Relaxed structures: R-3m AgScO2(0001) on R-3m Sb2Te3(0001)

12 cells of AgScO2(0001) on 7 of Sb2Te3(0001), with [1-100] along [41-50]; the film is strained by +2.2% and +2.2% in the plane and −0.9% along its normal. The learned potential PET-MAD placed the film on the substrate, for up to three pairs of terminations. DFT then relaxed up to 6 Å on each side of the interface, with the rest of the substrate held and the rest of the film rigid, and the same atoms of each slab alone.

The interface (36 Ag, 72 O, 42 Sb, 36 Sc and 63 Te atoms), relaxed in r2SCAN+rVV10:
249
Lattice="-2.141 11.1251 0 -8.5641 -7.4168 0 0 0 60.48" pbc="T T F"
Te -6.418 -3.708 6.703
Te -8.559 0 6.703
Te -4.277 0 6.703
Te -10.7 3.709 6.703
Te -6.418 3.709 6.703
Te -2.136 3.709 6.703
Te -4.277 7.417 6.703
Sb -8.56 -2.469 8.394
Sb -4.278 -2.469 8.394
Sb -6.419 1.239 8.394
Sb -2.137 1.239 8.394
Sb -8.56 4.948 8.394
Sb -4.278 4.948 8.394
Sb -2.137 8.656 8.394
Te -8.562 -4.942 10.366
Te -6.421 -1.234 10.366
Te -2.139 -1.234 10.366
Te -8.562 2.474 10.366
Te -4.28 2.474 10.366
Te -6.421 6.183 10.366
Te -2.139 6.183 10.366
Sb -6.423 -3.708 12.334
Sb -8.564 0 12.334
Sb -4.282 0 12.334
Sb 0 0 12.334
Sb -6.423 3.708 12.334
Sb -2.141 3.708 12.334
Sb -4.282 7.417 12.334
Te -8.564 -2.472 14.035
Te -4.282 -2.472 14.035
Te -6.423 1.236 14.035
Te -2.141 1.236 14.035
Te -8.564 4.944 14.035
Te -4.282 4.944 14.035
Te -2.141 8.653 14.035
Te -8.564 -4.945 17.064
Te -6.423 -1.236 17.064
Te -2.141 -1.236 17.064
Te -8.564 2.472 17.064
Te -4.282 2.472 17.064
Te -6.423 6.181 17.064
Te -2.141 6.181 17.064
Sb -6.423 -3.708 18.765
Sb -8.564 0 18.765
Sb -4.282 0 18.765
Sb 0 0 18.765
Sb -6.423 3.708 18.765
Sb -2.141 3.708 18.765
Sb -4.282 7.417 18.765
Te -8.564 -2.472 20.739
Te -4.282 -2.472 20.739
Te -6.423 1.236 20.739
Te -2.141 1.236 20.739
Te -8.564 4.944 20.739
Te -4.282 4.944 20.739
Te -2.141 8.653 20.739
Sb -8.564 -4.945 22.713
Sb -6.423 -1.236 22.713
Sb -2.141 -1.236 22.713
Sb -8.564 2.472 22.713
Sb -4.282 2.472 22.713
Sb -6.423 6.181 22.713
Sb -2.141 6.181 22.713
Te -6.423 -3.708 24.414
Te -8.564 0 24.414
Te -4.282 0 24.414
Te 0 0 24.414
Te -6.423 3.708 24.414
Te -2.141 3.708 24.414
Te -4.282 7.417 24.414
Te -8.564 -2.472 27.443
Te -4.282 -2.472 27.443
Te -6.423 1.236 27.443
Te -2.141 1.236 27.443
Te -8.564 4.944 27.443
Te -4.282 4.944 27.443
Te -2.141 8.653 27.443
Sb -8.564 -4.945 29.144
Sb -6.423 -1.236 29.144
Sb -2.141 -1.236 29.144
Sb -8.564 2.472 29.144
Sb -4.282 2.472 29.144
Sb -6.423 6.181 29.144
Sb -2.141 6.181 29.144
Te -6.432 -3.703 31.129
Te -4.302 -0.024 31.12
Te -10.673 3.701 31.113
Te -6.409 3.705 31.099
Te -2.148 3.714 31.121
Te -4.303 7.455 31.141
Te -8.586 0.01 31.154
Sb -2.139 1.208 32.927
Sb -6.473 1.224 33.025
Sb -8.588 -2.406 33.067
Sb -4.315 4.97 33.103
Sb -4.372 -2.534 33.165
Sb -8.497 4.955 33.179
Sb -2.232 8.683 33.187
Te -4.244 2.478 34.707
Te -8.551 -5.011 34.754
Te -6.506 -1.221 34.886
Te -2.244 -1.162 34.872
Te -8.399 2.546 34.924
Te -2.165 6.055 34.902
Te -6.423 6.182 34.956
Ag -2.097 8.726 36.109
Ag -8.09 -3.068 36.615
Ag -4.805 -2.639 36.625
Ag -0.636 0.552 36.629
Ag -6.144 2.914 36.638
Ag -2.669 3.669 36.625
O -6.374 -3.918 38.098
O -5.269 -0.934 38.145
O -7.407 1.619 38.108
O -4.224 2.265 38.113
O -1.018 2.85 38.079
O -6.364 4.643 38.138
O -5.327 7.791 38.093
O -8.493 -1.53 38.162
O -2.034 -0.248 38.181
O -9.631 4.056 38.159
O -3.132 5.273 38.168
O -2.08 8.412 38.164
Sc -7.774 -5.208 39.123
Sc -3.483 -1.491 39.148
Sc -8.819 0.357 39.065
Sc -5.637 0.96 39.082
Sc -7.816 3.447 39.144
Sc -6.717 6.513 39.095
Sc -3.534 7.138 39.063
Sc -6.691 -2.096 39.232
Sc -2.462 1.593 39.153
Sc -4.597 4.076 39.199
Sc -1.37 4.733 39.249
Sc -2.432 10.245 39.273
O -7.066 -0.235 40.136
O -3.865 0.368 40.135
O -6.015 2.809 40.149
O -8.158 5.316 40.129
O -4.949 5.945 40.132
O -1.724 6.579 40.137
O -8.14 -3.37 40.157
O -4.913 -2.76 40.153
O -0.657 1.02 40.157
O -9.195 2.185 40.152
O -2.788 3.439 40.16
O -3.87 8.972 40.151
Ag -8.145 -3.349 42.208
Ag -4.933 -2.731 42.208
Ag -7.074 -0.259 42.208
Ag -3.863 0.359 42.208
Ag -0.651 0.977 42.208
Ag -9.215 2.213 42.208
Ag -6.004 2.832 42.208
Ag -2.792 3.45 42.208
Ag -8.145 5.304 42.208
Ag -4.933 5.922 42.208
Ag -1.722 6.54 42.208
Ag -3.863 9.012 42.208
O -8.144 -3.35 44.273
O -4.933 -2.732 44.273
O -7.074 -0.26 44.273
O -3.862 0.358 44.273
O -0.651 0.976 44.273
O -9.215 2.212 44.273
O -6.003 2.83 44.273
O -2.792 3.448 44.273
O -8.144 5.302 44.273
O -4.933 5.92 44.273
O -1.721 6.539 44.273
O -3.862 9.011 44.273
Sc -6.36 -3.968 45.276
Sc -8.501 -1.496 45.276
Sc -5.29 -0.878 45.276
Sc -2.078 -0.26 45.276
Sc -7.431 1.594 45.276
Sc -4.219 2.212 45.276
Sc -1.008 2.83 45.276
Sc -9.572 4.067 45.276
Sc -6.36 4.685 45.276
Sc -3.149 5.303 45.276
Sc -5.29 7.775 45.276
Sc -2.078 8.393 45.276
O -7.787 -5.205 46.279
O -6.717 -2.114 46.279
O -3.505 -1.496 46.279
O -8.858 0.358 46.279
O -5.646 0.976 46.279
O -2.435 1.594 46.279
O -7.787 3.448 46.279
O -4.576 4.066 46.279
O -1.364 4.684 46.279
O -6.717 6.539 46.279
O -3.505 7.157 46.279
O -2.435 10.247 46.279
Ag -7.788 -5.203 48.344
Ag -6.718 -2.113 48.344
Ag -3.506 -1.495 48.344
Ag -8.859 0.359 48.344
Ag -5.647 0.977 48.344
Ag -2.436 1.595 48.344
Ag -7.788 3.45 48.344
Ag -4.577 4.068 48.344
Ag -1.365 4.686 48.344
Ag -6.718 6.54 48.344
Ag -3.506 7.158 48.344
Ag -2.436 10.248 48.344
O -7.794 -5.167 50.398
O -6.712 -2.131 50.407
O -3.5 -1.513 50.407
O -8.865 0.395 50.398
O -5.653 1.013 50.398
O -2.442 1.631 50.398
O -7.782 3.431 50.407
O -4.571 4.05 50.407
O -1.359 4.668 50.407
O -6.724 6.576 50.398
O -3.512 7.194 50.398
O -2.43 10.23 50.407
Sc -7.071 -0.272 51.332
Sc -3.86 0.346 51.332
Sc -0.648 0.964 51.332
Sc -8.142 5.291 51.332
Sc -4.93 5.909 51.332
Sc -1.719 6.527 51.332
Sc -8.15 -3.31 51.453
Sc -4.939 -2.692 51.453
Sc -9.221 2.252 51.453
Sc -6.009 2.87 51.453
Sc -2.798 3.488 51.453
Sc -3.868 9.051 51.453
O -8.505 -1.472 52.362
O -5.293 -0.854 52.362
O -2.082 -0.236 52.362
O -9.575 4.091 52.362
O -6.364 4.709 52.362
O -3.152 5.327 52.362
O -6.358 -3.975 52.451
O -7.428 1.588 52.451
O -4.217 2.206 52.451
O -1.005 2.824 52.451
O -5.287 7.768 52.451
O -2.076 8.386 52.451
Ag -7.767 -5.299 53.781
Ag -8.837 0.263 53.781
Ag -5.626 0.881 53.781
Ag -2.414 1.499 53.781
Ag -6.696 6.444 53.781
Ag -3.485 7.062 53.781

The strained slab of R-3m AgScO2(0001) alone (36 Ag, 72 O and 36 Sc atoms), relaxed in r2SCAN+rVV10:
144
Lattice="-2.141 11.1251 0 -8.5641 -7.4168 0 0 0 30.24" pbc="T T F"
Ag -8.179 -3.224 6.57
Ag -4.968 -2.606 6.57
Ag -9.25 2.338 6.57
Ag -6.038 2.956 6.57
Ag -2.827 3.575 6.57
Ag -3.897 9.137 6.57
O -6.376 -3.94 7.925
O -7.446 1.622 7.925
O -4.235 2.24 7.925
O -1.023 2.858 7.925
O -5.305 7.803 7.925
O -2.094 8.421 7.925
O -8.507 -1.519 8.028
O -5.295 -0.901 8.028
O -2.084 -0.283 8.028
O -9.578 4.044 8.028
O -6.366 4.662 8.028
O -3.155 5.28 8.028
Sc -7.793 -5.23 8.925
Sc -8.863 0.333 8.925
Sc -5.652 0.951 8.925
Sc -2.44 1.569 8.925
Sc -6.722 6.513 8.925
Sc -3.511 7.132 8.925
Sc -6.733 -2.086 9.074
Sc -3.521 -1.468 9.074
Sc -7.803 3.476 9.074
Sc -4.592 4.094 9.074
Sc -1.38 4.712 9.074
Sc -2.45 10.275 9.074
O -8.148 -3.385 9.995
O -4.936 -2.767 9.995
O -7.092 -0.222 9.982
O -3.88 0.396 9.982
O -0.668 1.014 9.982
O -9.219 2.177 9.995
O -6.007 2.795 9.995
O -2.796 3.414 9.995
O -8.162 5.341 9.982
O -4.951 5.959 9.982
O -1.739 6.577 9.982
O -3.866 8.976 9.995
Ag -8.159 -3.343 12.053
Ag -4.947 -2.725 12.053
Ag -7.088 -0.252 12.053
Ag -3.877 0.366 12.053
Ag -0.665 0.984 12.053
Ag -9.229 2.22 12.053
Ag -6.018 2.838 12.053
Ag -2.806 3.456 12.053
Ag -8.159 5.31 12.053
Ag -4.947 5.928 12.053
Ag -1.735 6.546 12.053
Ag -3.877 9.019 12.053
O -8.158 -3.344 14.118
O -4.946 -2.726 14.118
O -7.087 -0.254 14.118
O -3.876 0.364 14.118
O -0.664 0.982 14.118
O -9.228 2.219 14.118
O -6.017 2.837 14.118
O -2.805 3.455 14.118
O -8.158 5.309 14.118
O -4.946 5.927 14.118
O -1.735 6.545 14.118
O -3.876 9.017 14.118
Sc -6.374 -3.962 15.121
Sc -8.515 -1.49 15.121
Sc -5.303 -0.872 15.121
Sc -2.092 -0.253 15.121
Sc -7.444 1.601 15.121
Sc -4.233 2.219 15.121
Sc -1.021 2.837 15.121
Sc -9.585 4.073 15.121
Sc -6.374 4.691 15.121
Sc -3.162 5.309 15.121
Sc -5.303 7.781 15.121
Sc -2.092 8.399 15.121
O -7.801 -5.198 16.124
O -6.731 -2.108 16.124
O -3.519 -1.49 16.124
O -8.872 0.364 16.124
O -5.66 0.982 16.124
O -2.449 1.6 16.124
O -7.801 3.455 16.124
O -4.59 4.073 16.124
O -1.378 4.691 16.124
O -6.731 6.545 16.124
O -3.519 7.163 16.124
O -2.449 10.253 16.124
Ag -7.802 -5.197 18.189
Ag -6.731 -2.107 18.189
Ag -3.52 -1.488 18.189
Ag -8.872 0.366 18.189
Ag -5.661 0.984 18.189
Ag -2.449 1.602 18.189
Ag -7.802 3.456 18.189
Ag -4.59 4.074 18.189
Ag -1.379 4.692 18.189
Ag -6.731 6.546 18.189
Ag -3.52 7.164 18.189
Ag -2.449 10.255 18.189
O -7.808 -5.161 20.243
O -8.878 0.402 20.243
O -5.667 1.02 20.243
O -2.455 1.638 20.243
O -6.737 6.582 20.243
O -3.526 7.2 20.243
O -6.725 -2.125 20.252
O -3.514 -1.507 20.252
O -7.796 3.438 20.252
O -4.584 4.056 20.252
O -1.373 4.674 20.252
O -2.443 10.237 20.252
Sc -7.085 -0.265 21.177
Sc -3.873 0.353 21.177
Sc -0.662 0.971 21.177
Sc -8.155 5.297 21.177
Sc -4.944 5.915 21.177
Sc -1.732 6.533 21.177
Sc -8.164 -3.304 21.298
Sc -4.952 -2.686 21.298
Sc -9.234 2.259 21.298
Sc -6.023 2.877 21.298
Sc -2.811 3.495 21.298
Sc -3.882 9.057 21.298
O -8.518 -1.465 22.207
O -5.307 -0.847 22.207
O -2.095 -0.229 22.207
O -9.589 4.097 22.207
O -6.378 4.715 22.207
O -3.166 5.333 22.207
O -6.371 -3.969 22.296
O -7.442 1.594 22.296
O -4.231 2.212 22.296
O -1.019 2.83 22.296
O -5.301 7.775 22.296
O -2.09 8.393 22.296
Ag -7.78 -5.293 23.626
Ag -8.851 0.27 23.626
Ag -5.639 0.888 23.626
Ag -2.428 1.506 23.626
Ag -6.71 6.45 23.626
Ag -3.498 7.068 23.626
